Relaxed crystal structures

Na2Ca2N (R-3m), relaxed in r2SCAN+rVV10:
{"group": "R-3m", "cell": {"a": 3.602, "c": 38.054}, "sites": [["N", "3a", 0, 0, 0], ["Ca", "6c", 0, 0, 0.366], ["Na", "6c", 0, 0, 0.124]]}

Li2Ca2N (R-3m), relaxed in r2SCAN+rVV10:
{"group": "R-3m", "cell": {"a": 3.542, "c": 33.125}, "sites": [["N", "3a", 0, 0, 0], ["Ca", "6c", 0, 0, 0.3712], ["Li", "6c", 0, 0, 0.1309]]}

NaSn2N2 (R-3m), relaxed in r2SCAN+rVV10:
{"group": "R-3m", "cell": {"a": 3.345, "c": 23.939}, "sites": [["Na", "3a", 0, 0, 0], ["Sn", "6c", 0, 0, 0.2207], ["N", "6c", 0, 0, 0.4044]]}

Ca2In2N (R-3m), relaxed in r2SCAN+rVV10:
{"group": "R-3m", "cell": {"a": 3.498, "c": 32.421}, "sites": [["N", "3a", 0, 0, 0], ["Ca", "6c", 0, 0, 0.3721], ["In", "6c", 0, 0, 0.2056]]}

Na2TaN2 (R-3m), relaxed in r2SCAN+rVV10:
{"group": "R-3m", "cell": {"a": 3.132, "c": 26.547}, "sites": [["Ta", "3a", 0, 0, 0], ["Na", "6c", 0, 0, 0.2287], ["N", "6c", 0, 0, 0.3747]]}

Na2NbN2 (R-3m), relaxed in r2SCAN+rVV10:
{"group": "R-3m", "cell": {"a": 3.137, "c": 26.593}, "sites": [["Nb", "3a", 0, 0, 0], ["Na", "6c", 0, 0, 0.23], ["N", "6c", 0, 0, 0.3751]]}

Ca2Mg2N (R-3m), relaxed in vdW-DF3-opt2:
{"group": "R-3m", "cell": {"a": 3.484, "c": 33.53}, "sites": [["N", "3a", 0, 0, 0], ["Ca", "6c", 0, 0, 0.371], ["Mg", "6c", 0, 0, 0.204]]}

Sr2ZrN2 (R-3m), relaxed in vdW-DF3-opt2:
{"group": "R-3m", "cell": {"a": 3.429, "c": 28.379}, "sites": [["Zr", "3a", 0, 0, 0], ["Sr", "6c", 0, 0, 0.2346], ["N", "6c", 0, 0, 0.3761]]}

KSn2N2 (R-3m), relaxed in r2SCAN+rVV10:
{"group": "R-3m", "cell": {"a": 3.384, "c": 25.917}, "sites": [["K", "3a", 0, 0, 0], ["Sn", "6c", 0, 0, 0.2163], ["N", "6c", 0, 0, 0.4127]]}

Li2Sr2N (R-3m), relaxed in vdW-DF3-opt2:
{"group": "R-3m", "cell": {"a": 3.752, "c": 33.01}, "sites": [["N", "3a", 0, 0, 0], ["Sr", "6c", 0, 0, 0.3752], ["Li", "6c", 0, 0, 0.1357]]}
